Relaxed structures: amorphous SiO2/HfO2 with an oxide layer of 50% Ba and 50% Cs

Each slab has the added oxide between SiO2 below and HfO2 above. Learned potentials melted, quenched and relaxed it. DFT then relaxed only its middle, for up to 12 steps.

A slab (Ba4Cs4Hf24O102Si24), relaxed in r2SCAN:
158
Lattice="10.5 0 0 0 10.5 0 0 0 30" pbc="T T F"
O 2.121 7.28 5.238
O 0.8 4.905 5.254
O 3.674 9.359 5.544
O 4.831 1.484 5.648
O 0.813 2.128 5.6
O 10.127 7.461 5.609
O 3.021 3.514 5.715
Si 0.868 6.426 5.822
O 6.137 9.443 5.879
Si 1.425 3.586 6.003
O 0.05 10.174 6.013
Si 4.831 10.38 6.122
Si 3.241 7.932 6.21
Si 4.372 2.923 6.404
O 5.405 4.219 6.388
O 4.287 6.705 6.395
O 6.742 6.724 6.631
Si 9.913 8.779 6.563
Si 0.687 0.964 6.75
O 8.355 8.876 6.793
Si 6.857 8.357 6.875
Si 5.452 5.758 7.002
O 1.055 6.288 7.441
O 2.126 0.716 7.492
O 1.073 3.748 7.578
O 2.691 8.242 7.728
O 4.603 10.493 7.714
O 4.023 2.496 7.947
O 10.264 1.556 7.973
O 0.096 8.623 8.025
Si 3.498 0.993 8.345
Si 1.317 7.613 8.331
O 6.269 8.581 8.361
O 5.309 5.519 8.608
Si 0.381 2.865 8.733
O 7.188 2.942 8.775
O 9.756 3.818 9.309
O 7.537 0.281 9.526
Si 8.236 3.823 9.743
Si 6.872 9.273 9.682
O 3.49 0.553 9.882
O 1.41 2.395 9.876
O 7.954 5.393 9.872
O 1.271 7.367 9.887
Si 7.043 1.791 9.952
Si 4.903 5.723 10.223
O 7.969 8.223 10.271
O 5.657 1.591 10.736
O 3.452 6.341 10.712
O 5.611 9.482 10.67
Si 7.732 6.689 10.824
Si 4.696 0.297 10.938
O 8.021 2.694 10.948
O 6.088 6.62 10.928
O 4.951 4.293 10.998
Si 2.108 7.187 11.248
Si 1.575 2.112 11.489
O 1.599 0.492 11.769
O 2.678 8.577 11.81
O 3.059 2.704 11.886
O 8.7 6.55 12.091
Si 4.295 3.623 12.326
O 0.993 6.626 12.307
O 4.112 0.121 12.409
Cs 9.167 0.403 12.399
O 0.446 2.761 12.363
Si 2.577 10.002 12.64
Si 9.997 6.715 13.158
O 5.354 2.95 13.386
O 3.765 4.684 13.524
Cs 5.528 7.643 13.551
O 9.777 8.178 13.861
O 10.046 5.551 14.218
O 2.336 9.866 14.165
Ba 1.274 3.837 14.432
Si 4.897 3.993 14.65
O 7.278 9.842 14.696
O 5.983 5.008 15.138
Hf 8.934 9.333 15.353
O 9.861 0.584 15.688
Cs 1.826 7.353 15.747
O 4.128 3.163 15.817
Ba 4.444 10.24 15.772
O 4.562 7.943 16.175
Cs 7.726 2.811 16.364
O 1.583 2.881 16.966
O 1.79 9.973 16.988
O 8.497 8.457 17.062
Hf 0.631 0.966 17.171
Ba 6.14 6.618 17.178
O 5.324 1.285 17.843
Hf 3.951 2.763 17.866
O 2.033 5.735 18.213
O 9.896 2.396 18.29
O 5.423 4.088 18.351
O 9.668 5.15 18.536
Hf 0.771 3.962 18.58
O 9.943 10.488 18.652
O 2.671 1.246 18.769
O 6.393 9.322 18.842
Hf 8.594 8.963 19
Ba 2.064 9.039 19.279
O 2.787 3.7 19.391
O 10.15 7.862 19.525
Hf 6.023 0.735 19.648
O 4.153 7.309 19.703
O 7.473 2.198 19.801
Hf 2.887 5.683 19.954
O 7.612 7.37 19.973
Hf 9.62 1.427 20.074
Hf 6.19 3.792 20.206
Hf 9.456 6.133 20.178
O 4.728 2.186 20.323
O 0.65 2.826 20.334
Hf 5.756 8.208 20.386
Hf 2.461 1.947 20.584
O 8.056 10.356 20.591
O 7.84 4.895 20.735
O 0.94 5.464 20.674
O 4.7 9.987 20.71
O 0.978 0.397 20.801
O 4.61 4.973 20.804
O 2.694 3.564 22.347
O 6.191 3.566 22.349
O 9.693 3.56 22.351
O 2.693 8.812 22.363
O 6.191 8.813 22.363
O 9.692 8.809 22.361
O 2.693 6.09 22.548
O 9.695 6.088 22.548
O 2.694 0.838 22.55
O 6.196 0.838 22.552
O 9.694 0.833 22.555
O 6.198 6.09 22.552
Hf 0.944 4.976 22.833
Hf 4.444 4.978 22.833
Hf 7.946 4.976 22.836
Hf 0.945 10.224 22.846
Hf 4.444 10.225 22.846
Hf 7.943 10.223 22.848
Hf 2.695 2.314 23.932
Hf 6.194 2.314 23.933
Hf 9.695 2.309 23.935
Hf 2.694 7.557 23.942
Hf 6.196 7.559 23.944
Hf 9.696 7.556 23.942
O 0.947 3.604 24.303
O 4.44 3.606 24.304
O 7.94 3.603 24.305
O 0.944 8.851 24.318
O 4.443 8.851 24.318
O 7.939 8.85 24.319
O 0.945 1.166 24.365
O 4.444 1.167 24.363
O 7.944 1.165 24.368
O 0.944 6.41 24.364
O 4.444 6.411 24.362
O 7.949 6.41 24.366

A slab (Ba4Cs4Hf24O102Si24), relaxed in r2SCAN:
158
Lattice="10.5 0 0 0 10.5 0 0 0 30" pbc="T T F"
O 8.537 1.519 5.194
O 7.627 9.33 5.23
O 7.318 6.586 5.296
O 9.685 7.836 5.426
O 0.241 3.421 5.537
O 8.149 4.062 5.469
O 1.026 5.926 5.7
O 5.529 4.662 5.841
Si 7.677 0.293 5.925
Si 9.214 2.897 5.853
Si 8.112 7.9 5.86
Si 7.079 5.138 6.03
O 2.837 4.144 6.088
Si 1.261 4.443 6.338
Si 0.442 7.311 6.279
O 6.146 0.677 6.358
O 1.574 8.473 6.545
Si 4.309 4.074 6.766
O 4.557 2.524 7.079
O 8.451 0.153 7.342
O 9.367 2.627 7.451
O 7.882 7.853 7.481
O 7.405 5.312 7.622
Si 5.653 1.527 7.677
O 10.353 6.924 7.729
O 3.285 7.091 7.842
Si 2.449 8.462 7.928
O 0.984 4.418 7.957
Si 8.473 1.536 8.211
O 4.376 4.827 8.201
O 7.002 2.208 8.281
O 3.362 9.729 8.276
Si 7.291 6.694 8.47
O 5.745 7.101 8.618
Si 4.351 6.326 8.777
O 5.147 0.76 8.982
O 1.466 8.404 9.195
Si 0.3 7.302 9.298
Si 0.605 4.405 9.549
Si 3.986 10.368 9.607
O 8.871 1.086 9.711
O 9.666 3.916 9.905
O 0.829 5.975 10.002
O 7.837 6.637 9.962
O 3.99 6.203 10.325
O 9.84 8.038 10.388
O 2.925 0.732 10.458
O 1.801 3.688 10.453
O 4.557 9.226 10.62
O 7.609 9.354 10.558
Si 8.315 7.947 10.849
Si 8.044 0.41 10.973
Ba 7.548 3.798 11.016
O 6.839 1.328 11.412
Si 3.987 6.229 11.914
Si 2.608 0.852 12.044
Si 2.063 3.753 12.041
O 9.071 0.231 12.222
Si 4.353 9.036 12.216
O 1.155 0.326 12.392
O 3.095 4.995 12.447
O 7.958 7.411 12.352
O 3.441 7.681 12.443
O 2.852 2.39 12.512
O 5.542 6.157 12.484
O 3.684 10.373 12.832
O 0.721 3.9 12.902
O 5.747 8.738 12.998
Si 6.539 7.302 13.204
Si 10.29 0.241 13.306
O 8.555 3.636 13.324
Si 10.006 3.354 13.936
O 10.266 1.7 14.114
Cs 6.839 1.157 14.215
O 10.217 9.462 14.233
O 6.913 7.015 14.703
Ba 9.569 6.804 14.764
O 10.292 4.125 15.32
Cs 3.764 6.046 15.389
Cs 1.838 9.052 16.311
Ba 1.702 2.518 16.508
Cs 6.841 3.938 16.801
Ba 6.913 8.945 16.881
O 3.468 0.679 17.003
O 3.653 4.012 17.084
O 9.131 7.484 17.128
O 4.641 7.768 17.248
O 8.396 0.633 17.472
Hf 3.826 0.639 18.867
O 2.522 2.385 18.901
O 5.435 5.611 18.938
O 0.19 9.412 18.939
O 5.165 2.369 18.983
O 10.251 2.448 19.043
Hf 3.814 4.126 18.991
O 0.259 5.798 18.98
O 2.908 6.048 18.984
Hf 9.58 7.602 19.016
O 2.862 9.239 18.985
O 5.435 9.686 18.98
Hf 9.26 0.446 19.138
Hf 4.183 7.653 19.087
Hf 9.487 4.311 19.506
O 8.145 8.994 19.482
O 8.319 6.147 19.767
O 7.599 3.78 19.935
O 7.706 0.862 20.385
Hf 6.531 5.673 20.524
Hf 1.353 2.294 20.562
Hf 6.316 2.335 20.599
Hf 1.622 6.018 20.608
Hf 1.526 9.36 20.581
Hf 6.558 9.59 20.577
O 2.548 0.638 20.651
O 2.439 4.131 20.668
O 5.668 7.615 20.794
O 2.716 7.674 20.947
O 0.036 0.616 21.039
O 0.116 7.623 20.977
O 5.246 0.631 21.113
O 5.272 4.104 21.097
O 10.424 4.132 21.133
O 1.217 2.37 22.729
O 6.464 2.374 22.709
O 1.215 5.874 22.732
O 6.462 5.879 22.711
O 1.216 9.376 22.731
O 6.462 9.385 22.707
O 3.935 2.377 22.913
O 9.189 2.371 22.917
O 3.933 5.878 22.909
O 9.19 5.875 22.919
O 3.933 9.378 22.91
O 9.189 9.374 22.915
Hf 5.052 0.628 23.191
Hf 10.307 0.623 23.211
Hf 5.051 4.128 23.192
Hf 10.304 4.123 23.214
Hf 5.05 7.629 23.19
Hf 10.305 7.626 23.214
Hf 2.471 2.374 24.311
Hf 7.712 2.372 24.297
Hf 2.472 5.875 24.312
Hf 7.713 5.876 24.298
Hf 2.471 9.375 24.312
Hf 7.713 9.376 24.296
O 1.176 0.627 24.689
O 3.621 0.624 24.729
O 6.42 0.632 24.668
O 8.862 0.622 24.73
O 1.175 4.125 24.688
O 3.619 4.127 24.727
O 6.419 4.13 24.665
O 8.859 4.122 24.729
O 1.176 7.627 24.689
O 3.62 7.625 24.728
O 6.42 7.635 24.661
O 8.86 7.626 24.731

A slab (Ba4Cs4Hf24O102Si24), relaxed in r2SCAN:
158
Lattice="10.5 0 0 0 10.5 0 0 0 30" pbc="T T F"
O 0.289 7.352 5.141
O 8.168 8.371 5.14
O 7.539 0.433 5.3
O 8.546 5.795 5.349
O 2.95 8.216 5.346
O 5.524 9.154 5.271
O 7.878 3.098 5.675
Si 9.219 7.242 5.674
Si 7.068 9.426 5.741
O 3.415 0.221 6.002
O 10.325 4.081 6.046
Si 4.06 9.236 6
O 9.895 1.526 6.068
Si 1.636 7.568 6.067
Si 8.265 1.59 6.176
O 1.94 2.366 6.195
Si 8.732 4.411 6.168
Si 0.412 2.685 6.611
O 2.099 6.208 6.84
Si 2.875 1.327 7.045
O 9.375 7.399 7.291
O 1.203 8.597 7.257
O 7.112 9.356 7.373
O 4.313 8.902 7.552
O 4.19 2.051 7.691
O 8.316 4.594 7.712
O 7.849 1.303 7.755
O 9.588 9.929 8.005
Si 10.303 8.498 8.055
O 1.874 0.763 8.235
O 0.317 2.795 8.24
O 5.764 4.244 8.241
O 3.12 4.274 8.265
Si 2.657 5.803 8.315
Si 8.041 10.284 8.341
Si 4.426 3.384 8.594
Si 7.172 4.764 8.83
O 3.954 6.67 8.771
Si 4.124 8.231 9.013
O 7.17 6.36 9.128
Si 1.03 1.762 9.272
O 1.612 6.152 9.483
O 0.074 8.185 9.621
O 2.729 8.57 9.809
O 5.516 8.268 9.885
O 7.734 10.211 9.939
O 4.41 3.15 10.147
O 0.176 0.7 10.16
O 7.361 3.994 10.261
Si 1.447 7.587 10.286
O 1.649 2.749 10.414
Si 6.575 7.142 10.394
O 7.827 7.905 11.199
O 4.146 0.965 11.372
O 5.933 5.946 11.353
Si 7.928 9.559 11.426
Si 4.351 2.567 11.629
Si 6.773 4.463 11.74
Si 0.301 0.432 11.753
O 1.345 7.354 11.848
Si 1.453 3.118 12.029
O 4.149 8.872 12.041
O 9.425 10.012 12.053
O 1.787 10.281 12.172
O 5.654 3.344 12.27
Si 3.421 10.33 12.281
O 0.416 1.879 12.508
O 3.043 2.981 12.504
O 6.707 9.84 12.478
O 0.976 4.507 12.598
O 7.854 4.816 12.79
Ba 3.57 6.344 12.798
Ba 9.684 6.233 12.969
Si 5.344 9.235 13.239
O 4.298 10.483 13.7
O 5.437 7.947 14.13
Cs 9.209 2.819 15.019
O 7.24 0.417 16.302
O 9.077 5.57 16.368
Cs 3.695 0.696 16.514
O 1.34 2.767 16.763
Ba 6.012 7.91 17.244
Cs 1.531 5.788 17.343
O 7.577 3.058 17.563
Cs 0.006 8.893 17.738
Hf 7.735 1.052 17.988
Hf 8.412 4.861 18.011
O 3.667 8.802 18.031
O 7.649 9.337 18.469
Hf 0.992 2.399 18.596
Ba 4.654 3.421 18.701
O 6.804 5.844 18.726
O 9.748 0.929 18.781
O 9.844 3.635 18.881
O 2.44 1.096 19.044
O 3.633 6.199 19.23
O 6.232 1.105 19.348
O 2.151 3.937 19.45
O 9.621 5.982 19.536
Hf 3.581 8.217 19.83
O 5.598 7.862 20.142
Hf 7.345 8.908 20.344
O 6.352 3.764 20.359
O 9.558 8.963 20.408
O 1.69 7.35 20.507
Hf 2.604 5.459 20.738
Hf 6.394 5.758 20.809
Hf 9.777 0.575 20.924
O 0.593 2.204 20.851
Hf 9.721 3.821 20.855
Hf 2.732 0.983 21.024
O 8.466 2.248 21.022
Hf 6.411 1.932 21.147
Hf 9.979 7.073 21.102
O 3.855 9.85 21.135
O 4.379 2.105 21.157
O 7.892 7.26 21.234
O 4.465 5.213 21.537
O 7.707 10.472 21.522
O 8.156 4.891 21.592
O 0.714 5.086 21.578
O 1.025 10.294 21.583
O 2.691 1.018 23.181
O 6.188 1.014 23.179
O 9.691 1.012 23.179
O 2.684 6.266 23.175
O 6.19 6.263 23.177
O 9.693 6.263 23.177
O 2.689 3.739 23.37
O 6.191 3.738 23.371
O 9.69 3.734 23.366
O 2.691 8.991 23.372
O 6.19 8.987 23.369
O 9.69 8.987 23.368
Hf 0.939 4.857 23.659
Hf 4.44 4.855 23.658
Hf 7.942 4.854 23.659
Hf 0.941 10.107 23.662
Hf 4.441 10.108 23.663
Hf 7.941 10.105 23.661
Hf 2.689 2.272 24.763
Hf 6.19 2.27 24.762
Hf 9.69 2.27 24.761
Hf 2.688 7.52 24.759
Hf 6.189 7.52 24.759
Hf 9.69 7.519 24.76
O 0.94 0.979 25.134
O 4.441 0.98 25.136
O 7.939 0.978 25.131
O 0.939 6.228 25.133
O 4.436 6.23 25.126
O 7.942 6.228 25.129
O 0.938 3.421 25.188
O 4.439 3.422 25.188
O 7.941 3.421 25.189
O 0.939 8.671 25.189
O 4.44 8.67 25.189
O 7.939 8.669 25.188

A slab (Ba4Cs4Hf24O102Si24), relaxed in r2SCAN:
158
Lattice="10.5 0 0 0 10.5 0 0 0 30" pbc="T T F"
O 8.62 4.161 5.147
O 5.714 4.137 5.34
O 0.747 5.16 5.305
O 2.702 7.331 5.433
O 5.277 7.773 5.619
O 3.892 2.138 5.767
Si 7.195 4.681 5.818
O 7.341 6.293 5.756
O 3.81 9.864 5.944
Si 10.064 4.243 5.967
Si 2.022 5.938 6.022
O 3.202 4.806 6.056
Si 4.367 3.67 6.19
Si 3.845 8.242 6.187
O 0.061 2.708 6.316
O 7.486 8.92 6.405
Si 6.628 7.547 6.473
O 9.301 0.423 6.585
Si 3.911 0.792 6.725
Si 8.727 9.537 7.236
O 9.757 8.275 7.319
Si 9.943 1.676 7.44
O 7.202 4.192 7.355
O 9.688 4.899 7.418
O 1.394 6.51 7.405
O 2.667 0.768 7.736
O 5.21 1.019 7.721
O 4.679 3.568 7.779
O 3.847 7.892 7.791
O 6.277 7.185 8.04
Si 0.535 7.675 8.125
Si 8.517 4.153 8.275
O 8.979 2.593 8.392
O 1.433 8.998 8.369
O 0.371 0.977 8.572
Si 5.148 2.332 8.708
O 8.257 10.079 8.687
Si 1.675 0.043 8.773
Si 4.896 7.31 8.898
O 0.278 7.034 9.594
O 3.769 2.272 9.734
O 4.697 5.953 9.693
O 6.195 2.821 9.828
O 8.978 4.458 9.856
O 5.036 8.421 10.079
Si 7.853 0.001 10.151
O 6.24 0.087 10.318
O 2.003 0.472 10.274
O 1.122 3.129 10.288
O 8.433 1.449 10.521
Si 2.371 2.054 10.558
Si 10.278 3.928 10.847
O 2.49 5.939 10.879
Si 1.021 6.654 11.042
Si 5.333 9.542 11.201
O 8.448 9.462 11.247
Si 4.075 5.838 11.252
Si 5.708 3.105 11.402
O 4.686 4.316 11.578
O 0.139 5.325 11.566
Cs 7.565 6.484 11.585
O 3.993 10.175 11.816
Si 8.331 2.135 11.965
O 9.713 2.978 12.08
O 7.192 3.309 12.107
O 0.908 7.795 12.095
O 2.654 1.983 12.161
O 5.225 1.864 12.307
O 4.614 6.797 12.372
O 6.281 9.254 12.525
Si 3.878 1.037 12.748
Si 7.863 9.705 12.789
O 8.033 0.882 12.979
Cs 0.707 0.109 13.847
O 8.603 8.846 13.858
O 3.829 0.728 14.282
Ba 10.49 7.062 14.349
Ba 4.383 8.296 14.819
Ba 6.297 1.638 15.192
O 1.967 8.433 15.244
O 6.547 9.586 15.718
O 8.756 1.008 15.823
Cs 10.405 3.334 16.305
O 10.059 8.736 16.259
Hf 8.395 9.748 16.386
O 0.373 6.306 16.876
Hf 1.355 8.082 17.108
O 3.281 7.229 17.258
O 5.887 1.965 17.513
Cs 6.901 6.431 17.57
Ba 3.45 1.028 17.903
O 1.402 9.773 18.447
O 1.228 2.072 18.522
O 8.868 4.568 18.518
O 8.397 9.961 18.469
O 4.836 4.947 18.622
O 1.708 4.695 18.697
O 5.356 10.054 18.659
O 8.695 1.961 18.821
Hf 6.846 0.988 18.904
Hf 10.375 5.828 18.851
Hf 3.228 6.085 18.924
Hf 10.331 0.911 19.227
O 1.388 7.255 19.215
O 9.276 7.407 19.233
O 3.539 2.53 19.982
O 3.639 7.703 20.11
O 6.694 7.771 20.075
O 6.636 2.449 20.224
Hf 1.713 3.361 20.228
Hf 8.533 3.564 20.236
Hf 5.117 3.834 20.259
Hf 8.377 8.758 20.265
Hf 1.837 8.91 20.286
Hf 5.159 8.999 20.297
O 10.426 2.247 20.683
O 10.362 4.873 20.7
O 10.396 9.895 20.669
O 3.33 10.173 20.719
O 6.947 4.852 20.75
O 3.316 4.963 20.784
O 6.925 10.281 20.756
O 1.626 3.737 22.384
O 5.125 3.742 22.381
O 8.633 3.737 22.384
O 1.629 8.986 22.392
O 5.128 8.991 22.389
O 8.637 8.986 22.392
O 1.625 1.014 22.587
O 5.127 1.016 22.581
O 8.63 1.012 22.585
O 1.628 6.265 22.584
O 5.129 6.269 22.577
O 8.63 6.265 22.581
Hf 3.379 5.154 22.865
Hf 6.878 5.155 22.864
Hf 10.379 5.152 22.869
Hf 3.375 10.403 22.874
Hf 6.877 10.403 22.873
Hf 10.379 10.4 22.878
Hf 1.626 2.492 23.972
Hf 5.126 2.492 23.966
Hf 8.627 2.489 23.97
Hf 1.629 7.737 23.976
Hf 5.13 7.739 23.971
Hf 8.632 7.736 23.975
O 3.376 3.787 24.34
O 6.875 3.786 24.336
O 10.376 3.785 24.345
O 3.377 9.034 24.348
O 6.88 9.034 24.345
O 3.377 1.346 24.396
O 6.875 1.346 24.394
O 10.375 1.344 24.4
O 3.382 6.592 24.393
O 6.879 6.592 24.392
O 10.378 6.59 24.397
O 10.382 9.033 24.354

A slab (Ba4Cs4Hf24O102Si24), relaxed in r2SCAN:
158
Lattice="10.5 0 0 0 10.5 0 0 0 30" pbc="T T F"
O 6.755 5.609 5.266
O 3.919 6.022 5.256
O 9.316 6.219 5.273
O 10.026 8.776 5.272
O 8.464 3.611 5.44
O 1.366 6.71 5.438
O 8.96 0.891 5.654
Si 8.218 5.173 5.839
Si 10.4 7.28 5.84
Si 5.292 5.45 5.939
O 2.693 2.35 5.952
O 5.055 3.831 6.007
O 0.951 0.298 6.12
Si 9.948 10.167 6.122
Si 2.692 6.386 6.29
Si 8.991 2.382 6.359
O 4.995 1.237 6.647
Si 4.161 2.634 6.624
O 0.071 2.704 6.631
Si 1.38 1.749 6.718
O 3.12 7.67 7.184
O 5.401 6.365 7.306
O 5.299 9.043 7.258
O 2.547 5.173 7.383
O 8.339 5.241 7.458
O 10.437 7.407 7.471
O 9.418 9.768 7.62
O 8.08 2.36 7.713
Si 5.199 0.071 7.773
Si 4.609 7.704 7.841
O 3.86 3.095 8.146
O 1.715 1.569 8.281
O 6.625 0.3 8.481
Si 9.597 8.398 8.47
Si 3.162 4.442 8.711
O 8.208 7.57 8.74
O 3.906 0.121 8.751
Si 8.342 5.941 8.899
Si 7.569 1.472 8.985
Si 2.796 1.062 9.409
O 4.682 7.828 9.44
O 1.781 4.294 9.583
O 9.755 5.433 9.556
O 4.086 5.369 9.65
O 8.871 0.983 9.825
O 7.188 5.221 9.809
O 10.013 8.999 9.925
O 6.562 2.221 10.058
O 2.026 0.007 10.321
O 3.648 2.135 10.345
Si 0.579 5.049 10.447
Si 4.408 6.695 10.552
Si 9.302 10.187 10.832
Si 5.168 2.282 10.971
O 1.06 6.523 10.952
Si 6.544 5.001 11.316
O 5.345 3.823 11.472
O 5.691 6.38 11.489
O 3.374 7.223 11.636
O 0.3 4.06 11.676
O 10.489 0.42 11.771
O 8.118 9.882 11.784
Si 1.529 10.377 11.838
Ba 8.872 2.647 12.043
O 5.161 1.141 12.119
Si 1.829 7.269 12.184
O 1.432 8.845 12.305
O 7.588 4.72 12.459
O 2.453 0.833 12.75
Si 4.037 0.878 13.361
Ba 2.497 4.127 13.44
Cs 6.597 8.466 13.473
O 1.691 6.556 13.579
O 4.059 2.249 14.197
O 4.282 10.056 14.192
Cs 6.225 4.215 15.321
Cs 10.287 7.864 15.459
O 3.43 4.89 15.728
Cs 9.584 1.75 16.077
Ba 4.17 7.923 16.166
Ba 3.576 1.175 16.514
O 6.502 6.688 16.531
O 1.278 10.23 16.73
O 1.35 3.496 16.803
Si 2.363 4.803 16.913
O 5.553 10.085 16.996
O 1.741 6.328 17.143
O 2.912 4.404 18.423
O 7.956 4.642 18.443
Hf 6.648 6.61 18.441
O 7.661 1.427 18.543
O 10.398 1.498 18.648
O 5.128 1.759 18.646
O 5 7.87 18.573
O 10.308 8.37 18.598
O 7.567 8.568 18.58
Hf 1.005 10.16 18.623
O 5.444 4.871 18.739
Hf 6.383 10.236 18.704
O 0.26 4.938 18.947
O 2.424 1.141 19.026
Hf 1.27 3.096 19.068
Hf 6.645 3.196 19.103
Hf 1.148 6.858 19.054
O 2.354 8.716 19.157
O 8.004 6.609 20.139
Hf 9.06 1.345 20.232
Hf 3.951 1.567 20.245
Hf 4.005 4.875 20.184
Hf 9.147 4.911 20.179
O 2.723 6.468 20.237
Hf 3.991 8.15 20.22
Hf 8.937 8.457 20.18
O 4.914 10.117 20.393
O 2.724 3.201 20.526
O 7.865 10.206 20.474
O 7.978 3.143 20.561
O 10.445 10.161 20.606
O 10.488 3.078 20.684
O 5.286 3.167 20.724
O 10.44 6.74 20.712
O 5.213 6.569 20.764
O 4.054 1.383 22.347
O 9.304 1.389 22.344
O 4.058 4.884 22.347
O 9.307 4.89 22.346
O 4.059 8.389 22.35
O 9.311 8.382 22.347
O 1.329 1.383 22.54
O 6.578 1.385 22.543
O 1.332 4.884 22.542
O 6.582 4.885 22.541
O 1.337 8.383 22.541
O 6.584 8.382 22.543
Hf 0.215 3.134 22.828
Hf 5.464 3.135 22.831
Hf 0.217 6.635 22.831
Hf 5.468 6.634 22.831
Hf 0.217 10.132 22.827
Hf 5.465 10.133 22.832
Hf 2.8 1.382 23.929
Hf 8.049 1.384 23.928
Hf 2.8 4.881 23.931
Hf 8.052 4.884 23.93
Hf 2.803 8.383 23.932
Hf 8.054 8.383 23.931
O 4.091 3.133 24.299
O 9.342 3.136 24.297
O 4.095 6.631 24.3
O 9.345 6.634 24.302
O 4.095 10.135 24.305
O 9.344 10.136 24.295
O 1.651 3.131 24.357
O 6.901 3.136 24.358
O 1.653 6.634 24.36
O 6.904 6.633 24.36
O 1.652 10.132 24.356
O 6.903 10.133 24.357

A slab (Ba4Cs4Hf24O102Si24), relaxed in r2SCAN:
158
Lattice="10.5 0 0 0 10.5 0 0 0 30" pbc="T T F"
O 10.09 9.16 5.182
O 9.346 1.275 5.266
O 10.116 6.56 5.251
O 9.196 4.045 5.398
O 2.081 8.043 5.491
Si 0.441 7.893 5.763
O 7.469 5.895 5.932
Si 9.087 5.543 6.043
Si 9.2 10.285 5.958
O 4.703 9.292 6.082
O 7.614 9.796 6.054
O 5.853 1.203 6.248
Si 9.341 2.633 6.187
O 4.55 5.86 6.238
Si 3.198 8.731 6.563
Si 6.062 10.117 6.593
O 5.995 3.833 6.709
Si 6.083 5.442 6.705
O 0.166 2.857 7.089
Si 6.465 2.39 7.191
O 8.076 2.392 7.166
O 2.293 9.936 7.158
Si 3.392 6.002 7.44
O 0.282 7.858 7.405
O 10.027 10.475 7.363
O 1.754 5.787 7.506
O 9.614 5.577 7.619
O 3.493 7.612 7.716
O 6.267 6.156 8.148
Si 1.002 10.329 8.057
Si 0.398 6.431 8.215
O 6.15 9.936 8.21
O 3.85 4.76 8.409
O 1.461 1.271 8.639
Si 0.568 2.601 8.631
O 6.029 2.026 8.709
O 9.604 2.412 9.329
Si 5.232 5.388 9.284
Si 6.223 0.57 9.401
O 0.752 9.574 9.513
O 1.365 3.637 9.585
Cs 8.076 8.116 9.626
O 0.208 6.432 9.773
O 7.737 0.541 10.024
O 6.103 4.357 10.177
O 4.719 6.645 10.165
O 5.097 0.105 10.421
Si 8.882 1.62 10.518
O 2.447 0.569 10.829
O 8.478 5.214 10.824
Si 0.979 10.354 10.966
Si 1.704 4.076 11.133
O 2.982 5.048 11.056
O 10.112 0.793 11.225
Si 9.92 5.977 11.201
Si 7.313 4.203 11.313
O 8.009 2.704 11.385
Si 3.912 0.385 11.512
Si 3.74 6.408 11.467
O 2.649 7.525 11.733
O 0.391 4.792 11.758
O 9.616 7.256 12.005
O 4.383 1.751 12.211
O 2.071 2.944 12.21
O 1.123 9.477 12.3
O 3.805 9.655 12.538
O 4.74 6.268 12.715
O 6.66 4.506 12.773
Si 2.474 8.709 12.877
Si 3.342 2.54 13.216
O 4.154 3.895 13.588
Si 5.309 5.019 13.605
Cs 7.909 7.955 13.996
Cs 10.257 2.627 14.208
O 2.863 1.697 14.435
O 2.433 8.299 14.38
O 5.419 5.535 15.101
O 8.021 5.484 15.746
Ba 2.729 6.153 16.031
O 9.001 10.241 16.235
O 0.658 4.52 16.279
Cs 5.886 1.791 16.424
Ba 2.672 10.399 16.368
O 6.686 7.953 16.741
O 0.854 1.757 16.831
Hf 9.398 5.091 17.043
Hf 6.365 5.869 16.953
O 9.772 7.422 17.035
O 8.844 3.048 17.147
Hf 8.25 8.798 17.405
Hf 9.559 1.228 17.545
O 2.194 8.149 17.485
O 3.088 4.101 17.831
O 5.931 4.125 17.847
Hf 1.322 3.315 18.031
O 4.741 6.372 18.176
O 7.907 5.768 18.438
Hf 0.532 8.282 18.391
O 7.86 0.135 18.546
O 4.206 0.167 18.487
O 0.405 10.25 18.596
O 0.329 4.991 18.742
Hf 4.504 4.585 19.192
O 10.162 2.237 19.297
O 8.826 8.251 19.362
O 2.22 2.131 19.575
O 5.034 2.807 19.929
Ba 3.951 8.152 19.965
Hf 4.076 1.126 20.138
Ba 7.612 2.978 20.122
O 1.211 7.569 20.05
Hf 0.756 0.882 20.337
Hf 7.641 6.5 20.307
Hf 7.65 9.765 20.349
O 6.511 8.115 20.375
Hf 0.807 5.752 20.502
O 2.643 5.12 20.74
O 6.106 5.264 20.694
O 9.444 0.03 20.947
O 5.919 0.186 20.852
O 9.315 5.365 20.929
O 2.482 10.413 20.898
O 4.223 1.348 22.53
O 0.712 1.353 22.525
O 7.723 1.353 22.527
O 0.706 6.601 22.523
O 4.222 6.598 22.524
O 7.711 6.603 22.525
O 0.712 4.077 22.716
O 4.215 4.072 22.714
O 7.712 4.076 22.718
O 0.717 9.328 22.712
O 4.22 9.325 22.717
O 7.718 9.326 22.723
Hf 2.463 5.191 23.003
Hf 5.964 5.195 23.008
Hf 9.461 5.196 23.006
Hf 2.468 10.444 23.009
Hf 5.971 10.443 23.012
Hf 9.468 10.448 23.009
Hf 0.712 2.611 24.108
Hf 4.216 2.61 24.109
Hf 7.715 2.61 24.109
Hf 0.714 7.861 24.102
Hf 4.217 7.857 24.106
Hf 7.717 7.858 24.11
O 2.465 1.319 24.476
O 5.971 1.32 24.48
O 9.468 1.319 24.483
O 2.464 3.76 24.534
O 5.961 3.761 24.538
O 9.463 3.762 24.536
O 2.464 6.568 24.468
O 5.966 6.568 24.482
O 9.461 6.569 24.478
O 2.465 9.008 24.534
O 5.965 9.01 24.539
O 9.47 9.011 24.536
